Relaxed structures from a DFT study of Mn at the Σ3 (112)[1-10] symmetric tilt grain boundary in fcc Rh

They can include metastable forms and reference structures, such as a clean host or a free molecule. Learned potentials proposed many of the starting structures, and made any amorphous part.

A periodic cell (1 Mn and 127 Rh atoms, net moment 2.2 μB), relaxed in r2SCAN with the first 24 atoms held:
128
Lattice="5.3749 6.5829 0 -5.3749 6.5829 0 0 0 25.2378" pbc="T T T"
Rh 0.672 1.58 0.533
Rh -2.016 8.163 0.533
Rh 0.672 8.163 0.533
Rh 3.359 8.163 0.533
Rh -3.359 6.036 1.347
Rh -0.672 6.036 1.347
Rh 2.016 6.036 1.347
Rh 4.703 6.036 1.347
Rh -2.016 3.812 1.971
Rh 0.672 3.812 1.971
Rh -2.016 10.395 1.971
Rh 0.672 10.395 1.971
Rh -4.703 7.104 23.267
Rh -2.016 7.104 23.267
Rh 0.672 7.104 23.267
Rh 3.359 7.104 23.267
Rh -0.672 2.744 23.891
Rh 2.016 2.744 23.891
Rh -0.672 9.327 23.891
Rh 2.016 9.327 23.891
Rh -2.016 4.871 24.705
Rh 0.672 4.871 24.705
Rh 3.359 4.871 24.705
Rh 0.672 11.454 24.705
Rh -0.672 1.644 2.816
Rh -3.359 8.227 2.816
Rh -0.672 8.226 2.816
Rh 2.016 8.227 2.816
Rh -4.705 6.019 3.644
Rh -2.016 6.019 3.643
Rh 0.673 6.019 3.644
Rh 3.359 6.017 3.645
Rh -0.672 3.831 4.34
Rh 2.015 3.83 4.336
Rh -0.674 10.412 4.336
Rh 2.013 10.414 4.339
Rh 0.671 1.641 5.149
Rh 0.671 8.224 5.149
Rh -2.016 8.227 5.154
Rh 3.359 8.225 5.15
Rh -3.362 6.035 5.952
Rh -0.673 6.036 5.952
Rh 2.014 6.032 5.957
Rh 4.7 6.033 5.957
Rh -2.016 3.834 6.672
Rh 0.668 3.831 6.659
Rh -2.015 10.414 6.676
Rh 0.675 10.414 6.659
Rh -0.673 1.638 7.472
Rh -3.359 8.225 7.471
Rh -0.674 8.225 7.471
Rh 2.013 8.221 7.471
Rh -4.705 6.034 8.29
Rh -2.016 6.023 8.278
Rh 0.673 6.033 8.29
Rh 3.359 6.023 8.295
Rh -0.672 3.845 8.976
Rh 2.013 3.841 8.998
Rh -0.673 10.424 8.998
Rh 2.012 10.428 8.977
Rh 0.678 1.646 9.805
Rh -2.017 8.219 9.795
Rh 0.662 8.229 9.805
Rh 3.357 8.219 9.807
Rh -3.36 6.058 10.649
Rh -0.675 6.058 10.649
Rh 2.018 6.05 10.649
Rh 4.698 6.051 10.649
Rh -2.017 3.831 11.278
Rh 0.654 3.824 11.279
Mn -2.017 10.412 11.283
Rh 0.686 10.407 11.279
Rh -0.676 1.704 12.09
Rh -3.368 8.3 12.073
Rh -0.669 8.301 12.073
Rh 2.015 8.287 12.09
Rh 2.022 5.004 13.142
Rh -0.684 11.587 13.142
Rh -3.368 5.004 13.151
Rh -0.669 5.004 13.152
Rh -4.698 7.132 13.968
Rh -2.017 7.133 13.95
Rh 0.664 7.132 13.968
Rh 3.357 7.119 13.962
Rh -0.674 2.771 14.587
Rh 2.014 2.766 14.588
Rh -0.675 9.35 14.588
Rh 2.014 9.354 14.587
Rh -2.018 4.938 15.43
Rh 0.668 4.936 15.435
Rh 3.357 4.932 15.423
Rh 0.672 11.518 15.435
Rh -3.359 7.143 16.263
Rh -0.676 7.144 16.263
Rh 2.012 7.141 16.258
Rh 4.703 7.141 16.258
Rh -2.017 2.747 16.951
Rh 0.671 2.746 16.953
Rh -2.017 9.332 16.953
Rh 0.67 9.329 16.953
Rh -3.362 4.935 17.764
Rh -0.673 4.935 17.764
Rh 2.015 4.935 17.766
Rh -0.674 11.518 17.766
Rh -4.704 7.126 18.571
Rh -2.016 7.126 18.573
Rh 0.672 7.126 18.571
Rh 3.359 7.126 18.568
Rh -0.674 2.746 19.283
Rh 2.014 2.746 19.284
Rh -0.673 9.329 19.284
Rh 2.015 9.329 19.283
Rh -2.016 4.936 20.085
Rh 0.671 4.936 20.088
Rh 3.359 4.937 20.087
Rh 0.672 11.519 20.088
Rh -3.36 7.124 20.902
Rh -0.673 7.124 20.902
Rh 2.014 7.124 20.9
Rh 4.703 7.124 20.901
Rh -2.016 2.729 21.593
Rh 0.671 2.729 21.593
Rh -2.016 9.312 21.593
Rh 0.672 9.312 21.594
Rh -3.36 4.936 22.422
Rh -0.671 4.936 22.422
Rh 2.015 4.936 22.422
Rh -0.672 11.519 22.422

A periodic cell (1 Mn and 127 Rh atoms, net moment 2.2 μB), relaxed in r2SCAN with the first 24 atoms held:
128
Lattice="5.3749 6.5829 0 -5.3749 6.5829 0 0 0 25.2378" pbc="T T T"
Rh 0.672 1.58 0.533
Rh -2.016 8.163 0.533
Rh 0.672 8.163 0.533
Rh 3.359 8.163 0.533
Rh -3.359 6.036 1.347
Rh -0.672 6.036 1.347
Rh 2.016 6.036 1.347
Rh 4.703 6.036 1.347
Rh -2.016 3.812 1.971
Rh 0.672 3.812 1.971
Rh -2.016 10.395 1.971
Rh 0.672 10.395 1.971
Rh -4.703 7.104 23.267
Rh -2.016 7.104 23.267
Rh 0.672 7.104 23.267
Rh 3.359 7.104 23.267
Rh -0.672 2.744 23.891
Rh 2.016 2.744 23.891
Rh -0.672 9.327 23.891
Rh 2.016 9.327 23.891
Rh -2.016 4.871 24.705
Rh 0.672 4.871 24.705
Rh 3.359 4.871 24.705
Rh 0.672 11.454 24.705
Rh -0.672 1.645 2.818
Rh -3.36 8.225 2.815
Rh -0.672 8.23 2.818
Rh 2.016 8.225 2.815
Rh -4.703 6.019 3.648
Rh -2.016 6.022 3.643
Rh 0.672 6.022 3.642
Rh 3.36 6.019 3.648
Rh -0.673 3.835 4.339
Rh 2.009 3.831 4.327
Rh -0.673 10.415 4.34
Rh 2.019 10.414 4.327
Rh -2.014 8.229 5.149
Rh 0.669 8.228 5.149
Rh 0.672 1.644 5.152
Rh 3.357 8.227 5.152
Rh -0.674 6.026 5.948
Rh -3.361 6.038 5.958
Rh 2.014 6.037 5.958
Rh 4.701 6.027 5.963
Rh -2.018 3.833 6.666
Rh 0.673 3.833 6.666
Rh -2.016 10.414 6.673
Rh 0.672 10.414 6.673
Rh -0.674 1.638 7.474
Rh -3.352 8.236 7.468
Rh -0.674 8.228 7.474
Rh 2.005 8.236 7.469
Rh -4.705 6.032 8.291
Rh -2.017 6.038 8.282
Rh 0.673 6.038 8.282
Rh 3.361 6.032 8.29
Rh -0.674 3.848 8.979
Rh 2.002 3.85 8.978
Mn -0.674 10.429 8.981
Rh 2.025 10.433 8.978
Rh 0.67 1.64 9.806
Rh -2.017 8.225 9.8
Rh 0.668 8.225 9.8
Rh 3.357 8.223 9.805
Rh -3.369 6.05 10.646
Rh 2.021 6.05 10.645
Rh -0.673 6.055 10.644
Rh 4.701 6.065 10.653
Rh -2.021 3.828 11.278
Rh 0.673 3.828 11.278
Rh -2.009 10.416 11.266
Rh 0.662 10.416 11.266
Rh -0.674 1.713 12.09
Rh -3.362 8.289 12.084
Rh -0.674 8.293 12.079
Rh 2.014 8.288 12.084
Rh -0.675 5.001 13.149
Rh -0.675 11.583 13.146
Rh -3.361 5.002 13.151
Rh 2.011 5.003 13.151
Rh -4.706 7.127 13.966
Rh -2.018 7.125 13.961
Rh 0.671 7.125 13.961
Rh 3.359 7.127 13.966
Rh -0.674 2.769 14.589
Rh 2.014 2.768 14.591
Rh -0.674 9.349 14.588
Rh 2.013 9.35 14.591
Rh -2.017 4.935 15.433
Rh 0.669 4.936 15.433
Rh 3.357 4.934 15.432
Rh 0.67 11.517 15.432
Rh -3.361 7.142 16.261
Rh -0.674 7.141 16.261
Rh 2.014 7.142 16.261
Rh 4.701 7.142 16.261
Rh -2.017 2.747 16.954
Rh 0.67 2.747 16.954
Rh -2.017 9.329 16.954
Rh 0.67 9.329 16.954
Rh -3.361 4.935 17.766
Rh -0.673 4.935 17.768
Rh 2.014 4.935 17.766
Rh -0.674 11.518 17.766
Rh -4.704 7.126 18.571
Rh -2.017 7.125 18.571
Rh 0.671 7.125 18.571
Rh 3.359 7.126 18.571
Rh -0.673 2.746 19.283
Rh 2.014 2.745 19.284
Rh -0.673 9.328 19.284
Rh 2.014 9.328 19.284
Rh -2.016 4.936 20.088
Rh 0.672 4.936 20.088
Rh 3.359 4.936 20.088
Rh 0.671 11.519 20.088
Rh -3.36 7.124 20.902
Rh -0.673 7.123 20.902
Rh 2.015 7.124 20.902
Rh 4.702 7.124 20.901
Rh -2.016 2.729 21.594
Rh 0.671 2.729 21.594
Rh -2.016 9.312 21.594
Rh 0.671 9.312 21.594
Rh -3.359 4.936 22.422
Rh -0.672 4.936 22.423
Rh 2.015 4.936 22.422
Rh -0.672 11.518 22.422

A periodic cell (1 Mn and 127 Rh atoms, net moment 1.7 μB), relaxed in r2SCAN with the first 24 atoms held:
128
Lattice="5.3749 6.5829 0 -5.3749 6.5829 0 0 0 25.2378" pbc="T T T"
Rh 0.672 1.58 0.533
Rh -2.016 8.163 0.533
Rh 0.672 8.163 0.533
Rh 3.359 8.163 0.533
Rh -3.359 6.036 1.347
Rh -0.672 6.036 1.347
Rh 2.016 6.036 1.347
Rh 4.703 6.036 1.347
Rh -2.016 3.812 1.971
Rh 0.672 3.812 1.971
Rh -2.016 10.395 1.971
Rh 0.672 10.395 1.971
Rh -4.703 7.104 23.267
Rh -2.016 7.104 23.267
Rh 0.672 7.104 23.267
Rh 3.359 7.104 23.267
Rh -0.672 2.744 23.891
Rh 2.016 2.744 23.891
Rh -0.672 9.327 23.891
Rh 2.016 9.327 23.891
Rh -2.016 4.871 24.705
Rh 0.672 4.871 24.705
Rh 3.359 4.871 24.705
Rh 0.672 11.454 24.705
Rh -0.671 1.645 2.817
Rh -3.359 8.228 2.814
Rh -0.673 8.228 2.814
Rh 2.014 8.227 2.817
Rh -4.703 6.02 3.644
Rh -2.016 6.023 3.647
Rh 0.671 6.02 3.644
Rh 3.359 6.022 3.646
Rh -0.674 3.834 4.333
Rh 2.015 3.832 4.338
Rh -0.674 10.416 4.338
Rh 2.015 10.417 4.333
Rh 0.668 1.646 5.141
Rh 0.674 8.229 5.141
Rh -2.016 8.229 5.151
Rh 3.358 8.231 5.151
Rh -3.359 6.04 5.955
Rh -0.676 6.04 5.955
Rh 2.012 6.038 5.957
Rh 4.703 6.038 5.957
Rh -2.015 3.827 6.665
Rh 0.671 3.835 6.667
Rh -2.016 10.412 6.674
Rh 0.673 10.418 6.666
Rh -0.671 1.644 7.47
Rh -3.361 8.225 7.477
Rh -0.673 8.225 7.477
Rh 2.012 8.227 7.47
Rh -4.693 6.049 8.284
Rh -2.016 6.047 8.3
Rh 0.661 6.05 8.284
Rh 3.359 6.039 8.291
Rh 2.015 3.848 8.977
Rh -0.673 3.853 8.975
Rh -0.674 10.431 8.977
Rh 2.014 10.435 8.975
Rh 0.672 1.642 9.807
Mn -2.017 8.226 9.794
Rh 0.668 8.225 9.806
Rh 3.358 8.228 9.806
Rh -3.366 6.061 10.648
Rh -0.669 6.061 10.646
Rh 2.013 6.061 10.652
Rh 4.701 6.062 10.652
Rh -2.017 3.835 11.267
Rh 0.678 3.825 11.273
Rh -2.017 10.408 11.262
Rh 0.662 10.408 11.273
Rh -0.673 1.71 12.09
Rh -3.359 8.302 12.077
Rh -0.675 8.301 12.077
Rh 2.013 8.293 12.09
Rh -3.361 4.992 13.149
Rh -0.675 4.993 13.149
Rh 2.014 4.992 13.154
Rh -0.677 11.575 13.154
Rh -2.017 7.123 13.95
Rh -4.701 7.12 13.962
Rh 0.668 7.12 13.962
Rh 3.358 7.117 13.961
Rh -0.673 2.761 14.593
Rh 2.014 2.763 14.597
Rh -0.675 9.345 14.598
Rh 2.013 9.344 14.593
Rh -2.018 4.931 15.432
Rh 0.669 4.93 15.433
Rh 3.357 4.932 15.436
Rh 0.67 11.513 15.433
Rh -3.361 7.139 16.258
Rh -0.674 7.139 16.258
Rh 2.014 7.137 16.26
Rh 4.702 7.138 16.26
Rh -2.017 2.743 16.954
Rh 0.669 2.743 16.956
Rh -2.017 9.326 16.956
Rh 0.671 9.326 16.956
Rh -3.361 4.932 17.766
Rh -0.673 4.932 17.766
Rh 2.013 4.932 17.768
Rh -0.673 11.514 17.768
Rh -4.703 7.123 18.57
Rh -2.016 7.122 18.571
Rh 0.671 7.123 18.57
Rh 3.359 7.123 18.57
Rh -0.674 2.743 19.285
Rh 2.014 2.743 19.285
Rh -0.674 9.326 19.285
Rh 2.014 9.326 19.285
Rh -2.016 4.934 20.088
Rh 0.671 4.934 20.088
Rh 3.359 4.934 20.089
Rh 0.672 11.517 20.088
Rh -3.36 7.123 20.901
Rh -0.672 7.122 20.901
Rh 2.015 7.122 20.901
Rh 4.703 7.122 20.901
Rh -2.016 2.728 21.594
Rh 0.671 2.728 21.594
Rh -2.016 9.31 21.594
Rh 0.672 9.311 21.594
Rh -3.36 4.935 22.422
Rh -0.672 4.936 22.422
Rh 2.016 4.936 22.422
Rh -0.672 11.518 22.422

A periodic cell (1 Mn and 127 Rh atoms, net moment 2.2 μB), relaxed in r2SCAN with the first 24 atoms held:
128
Lattice="5.3749 6.5829 0 -5.3749 6.5829 0 0 0 25.2378" pbc="T T T"
Rh 0.672 1.58 0.533
Rh -2.016 8.163 0.533
Rh 0.672 8.163 0.533
Rh 3.359 8.163 0.533
Rh -3.359 6.036 1.347
Rh -0.672 6.036 1.347
Rh 2.016 6.036 1.347
Rh 4.703 6.036 1.347
Rh -2.016 3.812 1.971
Rh 0.672 3.812 1.971
Rh -2.016 10.395 1.971
Rh 0.672 10.395 1.971
Rh -4.703 7.104 23.267
Rh -2.016 7.104 23.267
Rh 0.672 7.104 23.267
Rh 3.359 7.104 23.267
Rh -0.672 2.744 23.891
Rh 2.016 2.744 23.891
Rh -0.672 9.327 23.891
Rh 2.016 9.327 23.891
Rh -2.016 4.871 24.705
Rh 0.672 4.871 24.705
Rh 3.359 4.871 24.705
Rh 0.672 11.454 24.705
Rh -0.672 1.644 2.817
Rh -3.36 8.226 2.816
Rh -0.672 8.227 2.815
Rh 2.016 8.226 2.816
Rh -4.704 6.021 3.645
Rh -2.015 6.02 3.644
Rh 0.672 6.02 3.644
Rh 3.36 6.021 3.645
Rh -0.673 3.831 4.335
Rh 2.015 3.832 4.334
Rh -0.673 10.413 4.335
Rh 2.014 10.415 4.333
Rh -2.015 8.227 5.147
Rh 0.67 8.227 5.148
Rh 0.673 1.643 5.152
Rh 3.357 8.226 5.152
Rh -3.361 6.034 5.953
Rh -0.673 6.037 5.954
Rh 2.014 6.034 5.954
Rh 4.702 6.035 5.957
Rh -2.016 3.833 6.66
Rh 0.672 3.833 6.661
Rh -2.015 10.414 6.668
Rh 0.671 10.414 6.668
Rh -0.673 1.645 7.47
Rh -3.365 8.223 7.463
Rh -0.673 8.224 7.471
Rh 2.018 8.223 7.464
Rh -4.701 6.037 8.287
Rh -2.012 6.038 8.285
Rh 0.668 6.038 8.285
Rh 3.357 6.037 8.287
Rh -0.673 3.839 8.968
Rh 2.014 3.846 8.973
Rh -0.673 10.425 8.983
Rh 2.014 10.429 8.973
Rh 0.672 1.644 9.803
Rh -2.019 8.22 9.81
Rh 0.671 8.22 9.81
Rh 3.356 8.228 9.804
Rh -0.673 6.052 10.627
Rh 4.701 6.055 10.649
Rh -3.351 6.072 10.652
Rh 2.004 6.072 10.652
Rh -2.018 3.835 11.271
Rh 0.672 3.834 11.271
Rh -2.014 10.415 11.266
Rh 0.668 10.416 11.266
Rh -0.674 1.709 12.089
Rh -3.373 8.295 12.087
Mn -0.674 8.304 12.124
Rh 2.025 8.296 12.087
Rh -0.675 5.009 13.147
Rh -3.365 4.997 13.151
Rh 2.016 4.997 13.151
Rh -0.675 11.57 13.156
Rh -4.702 7.121 13.964
Rh -2.024 7.13 13.956
Rh 0.678 7.13 13.956
Rh 3.355 7.121 13.964
Rh -0.674 2.768 14.587
Rh 2.013 2.766 14.587
Rh 2.013 9.349 14.586
Rh -0.674 9.352 14.63
Rh -2.016 4.934 15.433
Rh 0.668 4.933 15.433
Rh 3.355 4.933 15.438
Rh 0.671 11.516 15.439
Rh -3.362 7.141 16.268
Rh -0.673 7.146 16.251
Rh 2.015 7.142 16.268
Rh 4.701 7.14 16.26
Rh -2.017 2.747 16.952
Rh 0.67 2.747 16.953
Rh -2.021 9.326 16.965
Rh 0.674 9.326 16.965
Rh -3.359 4.934 17.77
Rh -0.673 4.936 17.767
Rh 2.012 4.934 17.77
Rh -0.673 11.517 17.77
Rh -4.703 7.126 18.569
Rh -2.014 7.124 18.573
Rh 0.67 7.125 18.573
Rh 3.358 7.125 18.569
Rh -0.673 2.745 19.285
Rh 2.013 2.745 19.286
Rh -0.674 9.328 19.289
Rh 2.015 9.328 19.286
Rh -2.016 4.935 20.089
Rh 0.671 4.935 20.089
Rh 3.359 4.937 20.089
Rh 0.671 11.519 20.089
Rh -3.36 7.123 20.901
Rh -0.672 7.123 20.903
Rh 2.015 7.123 20.901
Rh 4.702 7.124 20.899
Rh -2.015 2.728 21.595
Rh 0.671 2.728 21.595
Rh -2.017 9.312 21.595
Rh 0.672 9.312 21.595
Rh -3.36 4.936 22.423
Rh -0.672 4.936 22.423
Rh 2.016 4.936 22.423
Rh -0.672 11.519 22.422

A periodic cell (1 Mn and 127 Rh atoms, net moment 2.4 μB), relaxed in r2SCAN with the first 24 atoms held:
128
Lattice="5.3749 6.5829 0 -5.3749 6.5829 0 0 0 25.2378" pbc="T T T"
Rh 0.672 1.58 0.533
Rh -2.016 8.163 0.533
Rh 0.672 8.163 0.533
Rh 3.359 8.163 0.533
Rh -3.359 6.036 1.347
Rh -0.672 6.036 1.347
Rh 2.016 6.036 1.347
Rh 4.703 6.036 1.347
Rh -2.016 3.812 1.971
Rh 0.672 3.812 1.971
Rh -2.016 10.395 1.971
Rh 0.672 10.395 1.971
Rh -4.703 7.104 23.267
Rh -2.016 7.104 23.267
Rh 0.672 7.104 23.267
Rh 3.359 7.104 23.267
Rh -0.672 2.744 23.891
Rh 2.016 2.744 23.891
Rh -0.672 9.327 23.891
Rh 2.016 9.327 23.891
Rh -2.016 4.871 24.705
Rh 0.672 4.871 24.705
Rh 3.359 4.871 24.705
Rh 0.672 11.454 24.705
Rh -0.672 1.646 2.815
Rh -3.36 8.231 2.814
Rh -0.672 8.229 2.814
Rh 2.017 8.23 2.814
Rh -4.705 6.025 3.641
Rh -2.017 6.025 3.646
Rh 0.673 6.026 3.646
Rh 3.361 6.025 3.641
Rh -0.673 3.836 4.335
Rh 2.014 3.836 4.332
Rh -0.673 10.422 4.335
Rh 2.014 10.419 4.332
Rh -2.016 8.237 5.147
Rh 0.671 8.237 5.146
Rh 0.671 1.651 5.151
Rh 3.359 8.233 5.15
Rh -3.355 6.045 5.939
Rh 2.008 6.046 5.939
Rh 4.701 6.046 5.957
Rh -0.674 6.05 5.955
Rh -2.017 3.843 6.663
Rh 0.674 3.844 6.663
Rh -2.013 10.427 6.661
Rh 0.669 10.428 6.661
Rh -0.673 1.649 7.478
Rh -3.361 8.235 7.471
Rh -0.673 8.234 7.471
Rh 2.015 8.235 7.471
Rh -4.709 6.051 8.284
Rh -2.019 6.053 8.279
Rh 0.674 6.053 8.279
Rh 3.364 6.051 8.284
Rh -0.674 3.866 8.969
Rh 2.025 3.873 8.967
Rh -0.674 10.457 8.976
Rh 2.003 10.457 8.967
Rh 0.671 1.658 9.805
Rh -2.02 8.239 9.804
Rh 0.673 8.24 9.803
Rh 3.357 8.24 9.805
Rh -3.36 6.067 10.637
Rh 2.012 6.066 10.637
Rh -0.674 6.076 10.654
Mn 4.701 6.104 10.733
Rh -2.024 3.851 11.257
Rh 0.676 3.851 11.257
Rh -2.023 10.426 11.262
Rh 0.674 10.426 11.262
Rh -0.674 1.77 12.108
Rh -3.372 8.299 12.09
Rh -0.674 8.309 12.086
Rh 2.023 8.299 12.089
Rh -3.368 4.978 13.154
Rh -0.675 4.975 13.153
Rh 2.018 4.978 13.154
Rh -0.675 11.521 13.178
Rh -4.709 7.099 13.948
Rh 3.361 7.099 13.948
Rh -2.017 7.106 13.952
Rh 0.669 7.106 13.952
Rh -0.674 2.747 14.611
Rh 2.011 2.745 14.598
Rh -0.674 9.314 14.616
Rh 2.015 9.328 14.597
Rh -2.019 4.918 15.435
Rh 0.67 4.918 15.435
Rh 3.355 4.915 15.445
Rh 0.671 11.498 15.445
Rh -3.362 7.125 16.256
Rh -0.674 7.124 16.257
Rh 2.014 7.125 16.256
Rh 4.701 7.125 16.254
Rh -2.018 2.731 16.96
Rh 0.671 2.731 16.96
Rh -2.019 9.312 16.963
Rh 0.672 9.312 16.964
Rh -3.36 4.921 17.772
Rh -0.674 4.921 17.77
Rh 2.012 4.921 17.772
Rh -0.674 11.504 17.772
Rh -4.704 7.113 18.569
Rh -2.017 7.113 18.57
Rh 0.671 7.113 18.57
Rh 3.358 7.113 18.569
Rh -0.673 2.734 19.288
Rh 2.013 2.735 19.289
Rh -0.674 9.317 19.289
Rh 2.015 9.317 19.289
Rh -2.016 4.928 20.09
Rh 0.671 4.928 20.09
Rh 3.358 4.928 20.09
Rh 0.671 11.511 20.09
Rh -3.36 7.117 20.901
Rh -0.672 7.118 20.9
Rh 2.015 7.117 20.901
Rh 4.702 7.117 20.901
Rh -2.016 2.723 21.596
Rh 0.671 2.723 21.596
Rh -2.016 9.306 21.596
Rh 0.671 9.306 21.596
Rh -3.359 4.933 22.423
Rh -0.672 4.933 22.423
Rh 2.015 4.932 22.423
Rh -0.673 11.517 22.423

A periodic cell (1 Mn and 128 Rh atoms, net moment 1.9 μB), relaxed in r2SCAN with the first 24 atoms held:
129
Lattice="5.3749 6.5829 0 -5.3749 6.5829 0 0 0 25.2378" pbc="T T T"
Rh 0.672 1.58 0.533
Rh -2.016 8.163 0.533
Rh 0.672 8.163 0.533
Rh 3.359 8.163 0.533
Rh -3.359 6.036 1.347
Rh -0.672 6.036 1.347
Rh 2.016 6.036 1.347
Rh 4.703 6.036 1.347
Rh -2.016 3.812 1.971
Rh 0.672 3.812 1.971
Rh -2.016 10.395 1.971
Rh 0.672 10.395 1.971
Rh -4.703 7.104 23.267
Rh -2.016 7.104 23.267
Rh 0.672 7.104 23.267
Rh 3.359 7.104 23.267
Rh -0.672 2.744 23.891
Rh 2.016 2.744 23.891
Rh -0.672 9.327 23.891
Rh 2.016 9.327 23.891
Rh -2.016 4.871 24.705
Rh 0.672 4.871 24.705
Rh 3.359 4.871 24.705
Rh 0.672 11.454 24.705
Rh -0.672 1.643 2.801
Rh -3.359 8.226 2.803
Rh -0.671 8.226 2.803
Rh 2.016 8.226 2.801
Rh -4.704 6.018 3.626
Rh -2.015 6.019 3.624
Rh 0.673 6.018 3.626
Rh 3.36 6.016 3.626
Rh -0.676 3.829 4.309
Rh 2.014 3.829 4.315
Rh -0.672 10.412 4.315
Rh 2.018 10.412 4.31
Rh 0.67 1.641 5.122
Rh -2.016 8.225 5.125
Rh 0.673 8.224 5.122
Rh 3.359 8.223 5.117
Rh -3.359 6.032 5.917
Rh -0.674 6.033 5.917
Rh 2.015 6.032 5.921
Rh 4.702 6.032 5.921
Rh -2.016 3.828 6.634
Rh 0.661 3.83 6.621
Rh -2.016 10.414 6.627
Rh 0.683 10.413 6.621
Rh -0.68 1.635 7.428
Rh -3.364 8.219 7.426
Rh -0.668 8.22 7.426
Rh 2.022 8.218 7.428
Rh -4.699 6.031 8.226
Rh -2.015 6.025 8.229
Rh 0.668 6.031 8.226
Rh 3.359 6.037 8.238
Rh -0.677 3.833 8.942
Rh 1.987 3.834 8.901
Rh -0.645 10.417 8.901
Rh 2.018 10.417 8.942
Rh 0.672 1.642 9.74
Rh 0.668 8.226 9.739
Rh -2.018 8.22 9.751
Rh 3.357 8.232 9.768
Rh -3.349 6.005 10.563
Rh -0.685 6.004 10.563
Rh 1.984 6.09 10.573
Rh 4.732 6.09 10.572
Rh -2.017 10.562 11.053
Rh 0.677 3.81 11.248
Rh 0.664 10.394 11.248
Rh -2.017 3.822 11.274
Rh -3.464 8.129 12.008
Rh -0.57 8.128 12.006
Rh -0.681 1.69 12.079
Rh 2.022 8.273 12.079
Rh -3.368 5.039 13.142
Rh -0.669 5.038 13.142
Rh 1.983 5.108 13.08
Mn -2.014 9.655 13.126
Rh -0.644 11.693 13.079
Rh -4.719 7.154 14.02
Rh -2.017 7.174 13.99
Rh 0.685 7.155 14.019
Rh 3.358 7.169 14.002
Rh -0.694 2.807 14.609
Rh 2.035 9.391 14.608
Rh 1.867 2.737 14.812
Rh -0.525 9.319 14.815
Rh -2.017 4.964 15.448
Rh 3.358 4.962 15.439
Rh 0.655 4.97 15.467
Rh 0.686 11.553 15.467
Rh -3.364 7.165 16.319
Rh -0.669 7.165 16.319
Rh 2.022 7.169 16.296
Rh 4.694 7.168 16.296
Rh -2.016 2.776 17.002
Rh -2.017 9.362 17.031
Rh 0.635 2.778 17.073
Rh 0.707 9.36 17.074
Rh -3.356 4.961 17.797
Rh -0.677 4.96 17.797
Rh 2.017 4.959 17.787
Rh -0.676 11.542 17.786
Rh -4.71 7.141 18.609
Rh -2.015 7.144 18.61
Rh 0.678 7.141 18.61
Rh 3.359 7.146 18.604
Rh -0.687 2.757 19.347
Rh 2.011 2.764 19.327
Rh -0.669 9.347 19.328
Rh 2.029 9.34 19.348
Rh 0.672 4.949 20.108
Rh 3.359 4.95 20.108
Rh -2.016 4.952 20.111
Rh 0.671 11.532 20.108
Rh -3.36 7.134 20.923
Rh -0.672 7.134 20.923
Rh 2.016 7.131 20.924
Rh 4.702 7.132 20.924
Rh -2.016 2.737 21.625
Rh 0.672 2.737 21.619
Rh -2.016 9.321 21.611
Rh 0.671 9.32 21.619
Rh -3.36 4.943 22.434
Rh -0.671 4.943 22.434
Rh 2.015 4.941 22.433
Rh -0.672 11.525 22.433
